Relaxed point defects in ZnSb4Te7 (P-3m1)

Each is one defect in a periodic cell, named by the atoms that it adds and removes. Nearby atoms may have rearranged, and its site needn't be the most stable one. Unless it was free, the lattice is the bulk crystal's, which may come from another functional.

Zn in place of one Te atom (Sb28Te48Zn8, charge -2), relaxed in r2SCAN+rVV10:
84
Lattice="8.5179 7.3767 0 10.6473 -3.6883 0 -4.2589 0 -23.8074" pbc="T T T"
Zn 10.649 3.697 -23.783
Te 4.286 -2.416 -22.327
Te -2.091 1.263 -22.3
Te 2.15 1.264 -22.304
Te 6.406 1.25 -22.306
Te 10.661 1.26 -22.316
Te 8.534 4.937 -22.315
Te 4.276 4.952 -22.308
Sb 2.138 -1.231 -20.252
Sb 6.408 -1.236 -20.256
Sb 8.533 2.45 -20.262
Sb 6.388 6.14 -20.257
Sb 0.013 2.449 -20.235
Sb 4.283 2.441 -20.244
Sb 12.79 2.447 -20.23
Te 0.01 -0.01 -18.557
Te 4.272 -0.017 -18.554
Te 8.529 -0.012 -18.558
Te 6.414 3.673 -18.56
Te 10.646 3.687 -18.552
Te 14.933 3.675 -18.552
Te 2.154 3.691 -18.54
Te 8.496 -2.428 -15.584
Te 2.11 1.271 -15.593
Te 6.371 1.268 -15.577
Te 10.639 1.284 -15.581
Te 12.762 4.934 -15.612
Te 4.259 4.97 -15.58
Te 8.499 4.968 -15.573
Sb 6.338 -1.212 -13.922
Sb 10.556 -1.207 -13.892
Sb 12.818 2.524 -13.877
Sb 2.001 -1.16 -13.824
Sb 4.255 2.382 -13.845
Sb 8.567 2.481 -13.783
Sb 6.318 6.103 -13.766
Te -0.01 0.03 -11.911
Te 4.259 -0.007 -11.901
Te 8.48 -0.003 -11.901
Te 12.773 0.011 -11.876
Te 6.363 3.706 -11.907
Te 10.648 3.695 -11.914
Te 14.874 3.752 -11.882
Sb 2.163 1.25 -9.985
Sb 10.622 1.251 -10.018
Sb 8.527 4.934 -9.964
Sb 4.267 4.969 -9.997
Sb 6.38 1.134 -9.651
Sb 8.473 -2.381 -9.523
Sb 12.839 4.978 -9.479
Zn 6.393 -1.216 -8.33
Te 10.7 -1.216 -8.169
Te 12.751 2.398 -8.187
Te 4.246 2.485 -8.211
Te 8.517 2.472 -8.212
Te 6.405 6.105 -8.195
Te 2.068 -1.219 -8.142
Te 4.296 -0.05 -5.361
Te 8.412 -0.058 -5.38
Te -0.033 -0.008 -5.275
Te 12.756 -0.017 -5.262
Te 6.368 3.676 -5.267
Te 10.619 3.671 -5.281
Te 14.894 3.709 -5.335
Sb 8.485 -2.455 -3.618
Sb 2.098 1.214 -3.599
Sb 6.371 1.187 -3.632
Sb 10.638 1.225 -3.614
Sb 14.91 1.229 -3.586
Sb 8.51 4.905 -3.567
Sb 12.786 4.921 -3.628
Te 6.355 -1.285 -1.565
Te 10.654 -1.299 -1.57
Te 4.238 2.419 -1.575
Te 8.497 2.405 -1.553
Te 12.702 2.393 -1.589
Te 16.992 2.401 -1.566
Te 10.62 6.109 -1.558
Zn 0.025 0.001 -0.011
Zn 4.274 0.002 -0.027
Zn 8.515 0.006 0.001
Zn 12.789 -0.009 -0.034
Zn 6.38 3.681 -0.032
Zn 10.633 3.681 -0.029

Zn in place of one Te atom (Sb28Te48Zn8, charge -4), relaxed in r2SCAN+rVV10:
84
Lattice="8.5179 7.3767 0 10.6473 -3.6883 0 -4.2589 0 -23.8074" pbc="T T T"
Zn 4.256 0.007 -23.803
Zn 8.523 0.001 -23.796
Zn 6.388 3.706 -23.795
Zn 4.255 7.37 -23.801
Te 4.282 -2.435 -22.271
Te -2.092 1.243 -22.266
Te 2.163 1.247 -22.265
Te 10.653 1.243 -22.29
Te 6.408 1.257 -22.272
Te 4.274 4.934 -22.283
Te 8.546 4.943 -22.275
Sb 2.16 -1.24 -20.202
Sb 6.427 -1.231 -20.225
Sb 4.279 2.442 -20.219
Sb 0.011 2.452 -20.205
Sb 8.54 2.457 -20.209
Sb 12.786 2.46 -20.219
Sb 6.403 6.127 -20.227
Te 0.006 -0.02 -18.525
Te 4.296 -0.027 -18.516
Te 8.544 -0.025 -18.5
Te 2.171 3.673 -18.517
Te 6.405 3.676 -18.508
Te 10.681 3.661 -18.498
Te 14.92 3.67 -18.536
Te 8.559 4.94 -15.655
Te 2.13 1.235 -15.627
Te 10.65 1.235 -15.629
Te 6.346 1.26 -15.636
Te 8.468 -2.461 -15.539
Te 12.831 4.899 -15.507
Te 4.268 5.009 -15.496
Sb 8.495 2.468 -14.092
Sb 10.608 -1.175 -13.961
Sb 2.079 -1.3 -13.926
Sb 4.295 2.463 -13.928
Sb 6.353 -1.468 -13.594
Sb 12.995 2.565 -13.556
Sb 6.148 6.291 -13.569
Te 0.038 0.012 -11.889
Te 4.256 0.015 -11.874
Te 8.536 0.028 -11.911
Te 2.118 3.665 -11.905
Te 6.403 3.676 -11.938
Te 10.613 3.677 -11.928
Zn 14.915 3.688 -11.908
Sb 8.312 -2.563 -10.256
Sb 13.023 4.774 -10.251
Sb 4.306 5.156 -10.222
Sb 6.359 1.231 -9.887
Sb 10.7 1.178 -9.853
Sb 8.576 4.992 -9.893
Sb 2.155 1.223 -9.725
Te 6.384 -1.322 -8.323
Te 12.846 2.464 -8.277
Te 6.339 6.167 -8.306
Te 10.653 -1.228 -8.184
Te 4.305 2.434 -8.179
Te 8.527 2.453 -8.191
Te 10.611 6.129 -8.162
Te -0.026 0.021 -5.316
Te 4.246 0.01 -5.301
Te 8.487 0.014 -5.296
Te 12.753 0.022 -5.315
Te 6.359 3.715 -5.29
Te 10.647 3.707 -5.29
Te 14.901 3.708 -5.268
Sb 8.521 -2.459 -3.59
Sb 2.107 1.226 -3.608
Sb 6.377 1.247 -3.591
Sb 10.639 1.234 -3.609
Sb 14.868 1.231 -3.588
Sb 8.497 4.926 -3.602
Sb 12.761 4.937 -3.585
Te 6.38 -1.25 -1.53
Te 10.645 -1.245 -1.519
Te 4.239 2.433 -1.538
Te 8.493 2.44 -1.546
Te 12.745 2.443 -1.54
Te 17.016 2.437 -1.538
Te 10.626 6.126 -1.534
Zn 4.276 -0.015 -0.012
Zn 6.382 3.673 -0.021
Zn 14.903 3.696 0.001

Zn in place of one Te atom (Sb28Te48Zn8, charge -3, atomic moments summing to 0.6 μB), relaxed in r2SCAN+rVV10:
84
Lattice="8.5179 7.3767 0 10.6473 -3.6883 0 -4.2589 0 -23.8074" pbc="T T T"
Zn 8.526 0.001 -23.798
Zn 6.389 3.708 -23.791
Zn 10.643 3.692 -23.804
Te 4.282 -2.43 -22.281
Te -2.095 1.244 -22.267
Te 2.155 1.247 -22.277
Te 10.659 1.245 -22.288
Te 6.416 1.255 -22.278
Te 4.279 4.941 -22.285
Te 8.542 4.939 -22.279
Sb 2.157 -1.243 -20.22
Sb 6.425 -1.234 -20.236
Sb 0.013 2.444 -20.217
Sb 4.278 2.445 -20.229
Sb 8.545 2.447 -20.218
Sb 12.788 2.46 -20.234
Sb 6.396 6.124 -20.235
Te 0.012 -0.024 -18.538
Te 4.288 -0.023 -18.537
Te 8.546 -0.026 -18.51
Te 2.167 3.68 -18.533
Te 6.407 3.669 -18.516
Te 10.683 3.661 -18.516
Te 14.917 3.671 -18.547
Te 8.479 -2.457 -15.554
Te 2.128 1.236 -15.622
Te 6.353 1.248 -15.609
Te 10.656 1.255 -15.595
Te 8.54 4.937 -15.622
Te 12.839 4.909 -15.517
Te 4.255 4.99 -15.519
Sb 8.498 2.481 -14.037
Sb 2.093 -1.297 -13.911
Sb 10.624 -1.194 -13.948
Sb 4.294 2.436 -13.903
Sb 6.391 -1.447 -13.629
Sb 12.982 2.522 -13.594
Sb 6.125 6.288 -13.64
Te 0.026 0.009 -11.901
Te 4.271 -0.002 -11.883
Te 8.535 0.02 -11.909
Te 2.116 3.67 -11.906
Te 6.386 3.692 -11.926
Te 10.627 3.682 -11.918
Zn 14.913 3.687 -11.905
Sb 8.324 -2.522 -10.222
Sb 13.048 4.775 -10.173
Sb 4.264 5.133 -10.181
Sb 10.678 1.195 -9.871
Sb 6.36 1.257 -9.907
Sb 8.559 4.991 -9.907
Sb 2.157 1.212 -9.776
Te 6.401 -1.303 -8.3
Te 12.82 2.456 -8.26
Te 6.329 6.156 -8.298
Te 10.645 -1.252 -8.222
Te 4.3 2.443 -8.198
Te 8.527 2.455 -8.199
Te 10.632 6.131 -8.195
Te -0.03 0.021 -5.297
Te 4.246 0.019 -5.292
Te 8.49 0.01 -5.282
Te 12.752 0.023 -5.3
Te 6.372 3.71 -5.27
Te 10.639 3.715 -5.277
Te 14.902 3.706 -5.261
Sb 8.517 -2.458 -3.574
Sb 2.102 1.234 -3.597
Sb 6.379 1.245 -3.581
Sb 10.638 1.244 -3.596
Sb 14.875 1.233 -3.576
Sb 8.499 4.931 -3.582
Sb 12.77 4.941 -3.577
Te 6.376 -1.254 -1.529
Te 10.641 -1.245 -1.521
Te 4.235 2.434 -1.536
Te 8.502 2.443 -1.537
Te 12.749 2.443 -1.542
Te 17.016 2.432 -1.53
Te 10.632 6.131 -1.531
Zn 4.276 -0.016 -0.019
Zn 8.517 0.008 0.001
Zn 6.381 3.672 -0.021
Zn 19.162 3.687 -0.002

Zn in place of one Sb atom (Sb27Te49Zn8, charge -1), relaxed in r2SCAN+rVV10:
84
Lattice="8.5179 7.3767 0 10.6473 -3.6883 0 -4.2589 0 -23.8074" pbc="T T T"
Zn 6.433 3.719 -23.728
Zn -0.185 0.146 -23.641
Zn 10.929 3.907 -23.538
Te 6.421 1.336 -22.369
Te 10.668 1.357 -22.355
Te 8.557 5.022 -22.358
Te 2.156 1.288 -22.331
Te 4.268 4.999 -22.332
Te 4.477 -2.29 -22.156
Te -2.184 1.352 -22.239
Sb 8.479 2.44 -20.359
Sb 2.151 -1.184 -20.256
Sb -0.012 2.492 -20.318
Sb 4.283 2.463 -20.322
Sb 6.375 6.179 -20.273
Sb 12.814 2.502 -20.24
Zn 6.29 -1.319 -19.794
Te 8.407 -0.008 -18.744
Te 4.285 0.04 -18.64
Te 0.003 0.066 -18.601
Te 2.156 3.707 -18.61
Te 6.408 3.706 -18.609
Te 10.637 3.71 -18.611
Te 14.92 3.682 -18.567
Te 8.509 -2.457 -15.606
Te 2.12 1.225 -15.588
Te 6.385 1.218 -15.598
Te 10.635 1.215 -15.612
Te 4.257 4.892 -15.59
Te 8.514 4.919 -15.6
Te 12.766 4.913 -15.605
Sb 2.111 -1.263 -13.878
Sb 6.367 -1.267 -13.877
Sb 10.631 -1.263 -13.881
Sb 4.242 2.426 -13.868
Sb 8.502 2.422 -13.881
Sb 12.757 2.419 -13.887
Sb 6.367 6.119 -13.879
Te -0.007 -0.03 -11.887
Te 4.255 -0.034 -11.881
Te 8.508 -0.033 -11.886
Te 2.12 3.654 -11.886
Te 6.383 3.664 -11.889
Te 10.645 3.659 -11.895
Te 14.897 3.652 -11.893
Sb 8.523 -2.486 -9.896
Sb 2.142 1.205 -9.896
Sb 6.404 1.205 -9.899
Sb 10.654 1.209 -9.899
Sb 4.268 4.895 -9.891
Sb 8.533 4.899 -9.906
Sb 12.787 4.894 -9.905
Te 6.374 -1.284 -8.186
Te 10.639 -1.277 -8.181
Te 4.256 2.407 -8.181
Te 8.52 2.412 -8.188
Te 12.768 2.409 -8.186
Te 6.384 6.096 -8.181
Te 10.645 6.091 -8.191
Te 0.004 -0.024 -5.288
Te 4.237 -0.019 -5.278
Te 8.473 -0.028 -5.283
Te 12.777 -0.016 -5.261
Te 6.401 3.666 -5.257
Te 14.893 3.661 -5.254
Te 10.651 3.678 -5.245
Sb 2.124 1.199 -3.622
Sb 6.433 1.243 -3.588
Sb 12.766 4.912 -3.573
Sb 8.509 4.953 -3.561
Sb 8.48 -2.425 -3.549
Sb 10.683 1.248 -3.54
Sb 14.884 1.242 -3.546
Te 10.631 -1.278 -1.558
Te 8.478 2.405 -1.588
Te 12.716 2.389 -1.649
Te 6.445 -1.324 -1.547
Te 4.233 2.407 -1.535
Te 17.021 2.431 -1.548
Te 10.63 6.088 -1.546
Zn 8.518 -0.007 -0.087
Zn 6.368 3.69 -0.084
Zn 10.657 -3.667 -0.026
Zn 12.824 0.035 -0.034

Sb in place of one Zn atom (Sb29Te49Zn6, charge +1), relaxed in r2SCAN+rVV10:
84
Lattice="8.5179 7.3767 0 10.6473 -3.6883 0 -4.2589 0 -23.8074" pbc="T T T"
Zn 0.033 0.002 -23.801
Zn 8.542 0.031 -23.786
Zn 10.591 3.687 -23.798
Te 2.141 1.247 -22.272
Te 6.393 1.233 -22.269
Te 10.674 1.254 -22.276
Te 8.515 4.94 -22.279
Te 4.182 -2.386 -22.21
Te -2.028 1.299 -22.225
Te 4.273 4.815 -22.229
Sb 8.525 2.446 -20.254
Sb 2.099 -1.211 -20.188
Sb 6.397 -1.242 -20.201
Sb 4.293 2.394 -20.196
Sb 0.047 2.501 -20.184
Sb 12.779 2.454 -20.206
Sb 6.394 6.128 -20.229
Te 4.262 -0.058 -18.492
Te -0.015 0.011 -18.524
Te 8.526 0.001 -18.531
Te 2.161 3.675 -18.509
Te 6.408 3.656 -18.542
Te 10.641 3.671 -18.54
Te 14.927 3.655 -18.532
Te 8.51 -2.432 -15.578
Te 2.128 1.245 -15.593
Te 6.385 1.247 -15.587
Te 10.642 1.251 -15.59
Te 4.262 4.933 -15.596
Te 8.516 4.938 -15.593
Te 12.776 4.928 -15.591
Sb 2.118 -1.235 -13.882
Sb 6.367 -1.234 -13.873
Sb 10.634 -1.233 -13.878
Sb 12.761 2.447 -13.889
Sb 4.239 2.454 -13.883
Sb 8.498 2.456 -13.88
Sb 6.383 6.147 -13.88
Te -0.002 0.001 -11.908
Te 4.252 0.005 -11.897
Te 8.517 0 -11.905
Te 2.128 3.686 -11.903
Te 6.389 3.687 -11.902
Te 10.654 3.682 -11.909
Te 14.907 3.686 -11.898
Sb 8.524 -2.46 -9.924
Sb 2.145 1.239 -9.915
Sb 6.408 1.233 -9.924
Sb 10.668 1.235 -9.923
Sb 4.272 4.92 -9.928
Sb 8.539 4.922 -9.933
Sb 12.789 4.923 -9.923
Te 6.39 -1.25 -8.212
Te 2.131 -1.241 -8.214
Te 10.645 -1.245 -8.208
Te 4.261 2.436 -8.214
Te 8.522 2.439 -8.218
Te 12.778 2.44 -8.211
Te 6.394 6.116 -8.226
Te -0.027 0.032 -5.279
Te 4.261 0.014 -5.272
Te 8.492 0.026 -5.271
Te 12.742 0.008 -5.305
Te 6.376 3.683 -5.278
Te 10.643 3.744 -5.319
Te 14.918 3.675 -5.289
Sb 8.505 -2.442 -3.579
Sb 2.124 1.231 -3.609
Sb 6.377 1.236 -3.558
Sb 14.857 1.183 -3.628
Sb 10.61 1.294 -3.623
Sb 8.501 4.932 -3.611
Sb 12.805 4.895 -3.624
Te 10.63 -1.129 -1.583
Te 16.93 2.385 -1.59
Te 10.722 6.07 -1.601
Te 6.382 -1.258 -1.526
Te 4.226 2.431 -1.537
Te 12.763 2.438 -1.543
Te 8.508 2.454 -1.544
Sb 10.645 -3.688 -0.005
Zn 8.486 0.041 -0.006
Zn 10.675 3.647 -0.01
Zn 6.366 3.655 -0.026
